Relaxed structures: Pnma BaH2(100) on P4mm BaTiO3(100)

1 cell of BaH2(100) on 2 of BaTiO3(100), with [010] along [001]; the film is strained by +1.6% and −2.2% in the plane and −0.2% along its normal. The learned potential PET-MAD placed the film on the substrate, for up to three pairs of terminations. DFT then relaxed up to 6 Å on each side of the interface, with the rest of the substrate held and the rest of the film rigid, and the same atoms of each slab alone.

The interface (22 Ba, 24 H, 30 O and 10 Ti atoms), relaxed in r2SCAN+rVV10:
86
Lattice="0 4.0379 0 -7.9523 0 0 0 0 51.84" pbc="T T F"
Ba -7.943 0.02 6.722
Ba -3.966 0.02 6.722
O -5.971 1.968 6.677
O -1.995 1.968 6.677
O -3.985 1.98 8.588
O -0.009 1.98 8.588
Ti -5.949 2.074 8.57
Ti -1.972 2.074 8.57
O -5.966 3.969 8.58
O -1.99 3.969 8.58
Ba -7.949 0.014 10.627
Ba -3.973 0.014 10.627
O -5.966 1.972 10.617
O -1.99 1.972 10.617
O -3.976 1.974 12.588
O 0 1.974 12.588
Ti -5.964 2.087 12.588
Ti -1.988 2.087 12.588
O -5.964 3.953 12.588
O -1.988 3.953 12.588
Ba -3.976 0.013 14.576
Ba 0 0.013 14.576
O -5.964 1.974 14.576
O -1.988 1.974 14.576
O -3.976 1.974 16.564
O 0 1.974 16.564
Ti -5.964 2.087 16.564
Ti -1.988 2.087 16.564
O -5.964 3.953 16.564
O -1.988 3.953 16.564
Ba -3.976 0.013 18.552
Ba 0 0.013 18.552
O -5.964 1.974 18.552
O -1.988 1.974 18.552
O -4.018 1.976 20.547
O -0.035 1.972 20.54
Ti -5.914 2.098 20.535
Ti -1.922 2.098 20.532
O -5.982 3.945 20.544
O -1.994 3.944 20.54
Ba -3.955 0.021 22.539
O -6.007 1.96 22.526
O -1.997 1.955 22.514
Ba -7.925 0.024 22.599
O -4.025 1.958 24.529
Ti -5.877 2.12 24.478
Ti -1.918 2.123 24.458
O -2.057 3.924 24.544
O -0.056 1.966 24.628
O -5.934 3.922 24.576
H -5.747 1.933 26.336
H -2.24 1.929 26.259
Ba -3.923 4 26.738
Ba -0.04 1.883 27.403
H -1.513 3.913 27.944
H -6.382 3.924 28.575
H -3.599 1.915 28.919
H -0.464 1.897 29.98
Ba -1.997 3.915 30.494
Ba -5.906 1.907 30.604
H -4.46 3.929 31.267
H -7.562 3.919 32.022
H -2.451 1.891 32.454
H -5.552 1.889 33.212
Ba -4.068 3.909 33.862
Ba -0.091 1.889 33.978
H -1.574 3.906 34.628
H -6.428 3.911 35.386
H -3.584 1.907 35.818
H -0.483 1.908 36.577
Ba -1.966 3.927 37.226
Ba -5.941 1.908 37.346
H -4.46 3.929 37.999
H -7.562 3.919 38.754
H -2.451 1.891 39.187
H -5.552 1.889 39.944
Ba -4.081 3.914 40.633
Ba -0.079 1.897 40.702
H -1.583 3.916 41.358
H -6.436 3.913 42.133
H -3.553 1.894 42.63
H -0.555 1.895 43.264
Ba -1.932 3.916 43.94
Ba -6.022 1.9 44.244
H -4.375 3.921 44.874
H -7.552 3.914 45.186

The strained slab of Pnma BaH2(100) alone (12 Ba and 24 H atoms), relaxed in r2SCAN+rVV10:
36
Lattice="0 4.0379 0 -7.9523 0 0 0 0 33.6" pbc="T T F"
H -2.476 1.9 7.246
H -5.671 1.9 7.518
Ba -4.007 3.919 8.175
Ba -0.152 1.897 8.485
H -1.528 3.917 9.151
H -6.48 3.917 9.787
H -3.599 1.897 10.261
H -0.488 1.894 11.05
Ba -1.995 3.913 11.713
Ba -5.951 1.898 11.798
H -4.484 3.922 12.474
H -7.585 3.912 13.23
H -2.475 1.883 13.662
H -5.575 1.881 14.42
Ba -4.091 3.901 15.07
Ba -0.114 1.881 15.186
H -1.597 3.898 15.836
H -6.451 3.903 16.594
H -3.608 1.899 17.026
H -0.506 1.9 17.785
Ba -1.989 3.919 18.434
Ba -5.964 1.9 18.554
H -4.484 3.922 19.207
H -7.585 3.912 19.962
H -2.475 1.883 20.394
H -5.575 1.881 21.152
Ba -4.104 3.906 21.841
Ba -0.102 1.889 21.91
H -1.606 3.908 22.566
H -6.459 3.906 23.341
H -3.576 1.887 23.838
H -0.579 1.887 24.471
Ba -1.955 3.908 25.148
Ba -6.045 1.893 25.452
H -4.398 3.913 26.082
H -7.575 3.907 26.394

The interface (22 Ba, 24 H, 30 O and 10 Ti atoms), relaxed in r2SCAN+rVV10:
86
Lattice="0 4.0379 0 -7.9523 0 0 0 0 53.76" pbc="T T F"
O -7.856 1.929 7.255
O -3.88 1.929 7.255
O -5.917 3.887 7.277
O -1.941 3.887 7.277
Ti -6.04 2.096 7.388
Ti -2.064 2.096 7.388
Ba -3.995 0.009 9.188
Ba -0.019 0.009 9.188
O -5.942 1.966 9.268
O -1.966 1.966 9.268
O -7.904 1.962 11.255
O -3.928 1.962 11.255
Ti -6.033 2.101 11.273
Ti -2.057 2.101 11.273
O -5.945 3.935 11.258
O -1.969 3.935 11.258
Ba -3.976 0.013 13.241
Ba 0 0.013 13.241
O -5.964 1.974 13.241
O -1.988 1.974 13.241
O -3.976 1.974 15.229
O 0 1.974 15.229
Ti -5.964 2.087 15.229
Ti -1.988 2.087 15.229
O -5.964 3.953 15.229
O -1.988 3.953 15.229
Ba -3.976 0.013 17.217
Ba 0 0.013 17.217
O -5.964 1.974 17.217
O -1.988 1.974 17.217
O -3.976 1.974 19.205
O 0 1.974 19.205
Ti -5.964 2.087 19.205
Ti -1.988 2.087 19.205
O -5.964 3.953 19.205
O -1.988 3.953 19.205
Ba -7.947 0.01 21.167
Ba -3.974 0.01 21.166
O -5.968 1.973 21.178
O -1.993 1.976 21.188
O -3.985 1.986 23.19
O -0.021 1.989 23.188
Ti -5.937 2.075 23.219
Ti -1.969 2.072 23.22
O -5.962 3.968 23.181
O -1.997 3.972 23.201
Ba -7.951 0.008 25.029
Ba -3.968 0.009 25.053
O -5.968 1.977 25.129
O -2.001 1.984 25.166
H -0.439 4.022 27.575
H -3.642 4.022 27.705
Ba -1.975 2.003 28.225
Ba -6.057 4.021 28.642
H -7.453 2.002 29.25
H -4.454 2.003 29.888
H -1.577 4.021 30.361
H -6.414 4.018 31.173
Ba -7.936 1.999 31.811
Ba -3.919 4.023 31.904
H -2.461 2.009 32.574
H -5.562 1.999 33.33
H -0.452 4.008 33.762
H -3.553 4.006 34.52
Ba -2.069 1.989 35.17
Ba -6.044 4.007 35.286
H -7.527 1.986 35.936
H -4.428 1.99 36.694
H -1.585 4.024 37.126
H -6.436 4.026 37.885
Ba -7.919 2.007 38.534
Ba -3.942 4.026 38.654
H -2.461 2.009 39.306
H -5.562 1.999 40.062
H -0.452 4.008 40.494
H -3.553 4.006 41.252
Ba -2.081 1.994 41.941
Ba -6.032 4.014 42.01
H -7.536 1.996 42.666
H -4.437 1.993 43.441
H -1.554 4.012 43.938
H -6.508 4.013 44.571
Ba -7.885 1.996 45.247
Ba -4.023 4.018 45.552
H -2.375 2.001 46.182
H -5.553 1.994 46.494
